Relaxed crystal structures

Mn4Ge3Si (R3), relaxed in r2SCAN:
{"group": "R3", "cell": {"a": 6.702, "c": 8.122}, "sites": [["Mn", "3a", 0, 0, 0.135], ["Mn", "9b", 0.0734, 0.6469, 0.2917], ["Si", "3a", 0, 0, 0.8438], ["Ge", "9b", 0.2726, 0.0422, 0.3867]]}

Mn7SiSb2 (I4mm), relaxed in r2SCAN:
{"group": "I4mm", "cell": {"a": 4.047, "c": 19.945}, "sites": [["Mn", "2a", 0, 0, 0], ["Mn", "2a", 0, 0, 0.314], ["Mn", "2a", 0, 0, 0.6345], ["Mn", "4b", 0, 0.5, 0.2385], ["Mn", "4b", 0, 0.5, 0.3999], ["Si", "2a", 0, 0, 0.8235], ["Sb", "2a", 0, 0, 0.1406], ["Sb", "2a", 0, 0, 0.495]]}

Mn7Ge2Si (I4/mmm), relaxed in r2SCAN:
{"group": "I4/mmm", "cell": {"a": 3.717, "c": 19.611}, "sites": [["Si", "2a", 0, 0, 0], ["Mn", "2b", 0, 0, 0.5], ["Mn", "8g", 0, 0.5, 0.0893], ["Mn", "4e", 0, 0, 0.1962], ["Ge", "4e", 0, 0, 0.3251]]}

Mn5GaSi (P4/nmm), relaxed in r2SCAN:
{"group": "P4/nmm", "origin": 1, "cell": {"a": 3.749, "c": 13.437}, "sites": [["Mn", "2a", 0, 0, 0], ["Ga", "2c", 0, 0.5, 0.1397], ["Mn", "2c", 0, 0.5, 0.863], ["Mn", "4f", 0, 0, 0.2744], ["Mn", "2c", 0, 0.5, 0.4262], ["Si", "2c", 0, 0.5, 0.6102]]}

CrMn4Si2 (P4/nmm), relaxed in r2SCAN:
{"group": "P4/nmm", "origin": 1, "cell": {"a": 3.658, "c": 13.316}, "sites": [["Mn", "2a", 0, 0, 0], ["Si", "2c", 0, 0.5, 0.1343], ["Mn", "2c", 0, 0.5, 0.8663], ["Mn", "4f", 0, 0, 0.2676], ["Cr", "2c", 0, 0.5, 0.4242], ["Si", "2c", 0, 0.5, 0.613]]}

Cr3Mn10Si5 (I4mm), relaxed in r2SCAN:
{"group": "I4mm", "cell": {"a": 3.673, "c": 34.127}, "sites": [["Si", "2a", 0, 0, 0], ["Mn", "2a", 0, 0, 0.5007], ["Mn", "4b", 0, 0.5, 0.0525], ["Mn", "4b", 0, 0.5, 0.9484], ["Mn", "2a", 0, 0, 0.1059], ["Mn", "2a", 0, 0, 0.8964], ["Si", "2a", 0, 0, 0.6053], ["Si", "2a", 0, 0, 0.3965], ["Cr", "4b", 0, 0.5, 0.1621], ["Mn", "4b", 0, 0.5, 0.8448], ["Si", "2a", 0, 0, 0.2124], ["Si", "2a", 0, 0, 0.7986], ["Cr", "2a", 0, 0, 0.7253], ["Mn", "2a", 0, 0, 0.2846]]}

Cr3Mn13Si6 (P4mm), relaxed in r2SCAN:
{"group": "P4mm", "cell": {"a": 3.676, "c": 20.586}, "sites": [["Mn", "2c", 0.5, 0, 0], ["Si", "1b", 0.5, 0.5, 0.0858], ["Mn", "1a", 0, 0, 0.0854], ["Mn", "2c", 0.5, 0, 0.1716], ["Si", "1a", 0, 0, 0.2576], ["Mn", "1b", 0.5, 0.5, 0.2578], ["Mn", "2c", 0.5, 0, 0.3438], ["Si", "1b", 0.5, 0.5, 0.4294], ["Mn", "1a", 0, 0, 0.4304], ["Mn", "2c", 0.5, 0, 0.5159], ["Si", "1a", 0, 0, 0.6032], ["Mn", "1b", 0.5, 0.5, 0.6043], ["Cr", "2c", 0.5, 0, 0.6973], ["Si", "1b", 0.5, 0.5, 0.7807], ["Cr", "1a", 0, 0, 0.802], ["Mn", "1b", 0.5, 0.5, 0.9003], ["Si", "1a", 0, 0, 0.9234]]}

CrMn4Si2 (Ibam), relaxed in r2SCAN:
{"group": "Ibam", "cell": {"a": 11.788, "b": 6.054, "c": 5.264}, "sites": [["Cr", "4a", 0, 0, 0.25], ["Mn", "8f", 0.2335, 0, 0.25], ["Mn", "8j", 0.0904, 0.682, 0], ["Si", "8j", 0.1237, 0.2742, 0]]}

CrMn4Si2 (P4/nmm), relaxed in r2SCAN:
{"group": "P4/nmm", "origin": 1, "cell": {"a": 3.701, "c": 13.145}, "sites": [["Mn", "2a", 0, 0, 0], ["Si", "2c", 0, 0.5, 0.1369], ["Cr", "2c", 0, 0.5, 0.8659], ["Mn", "4f", 0, 0, 0.2681], ["Mn", "2c", 0, 0.5, 0.4253], ["Si", "2c", 0, 0.5, 0.6127]]}
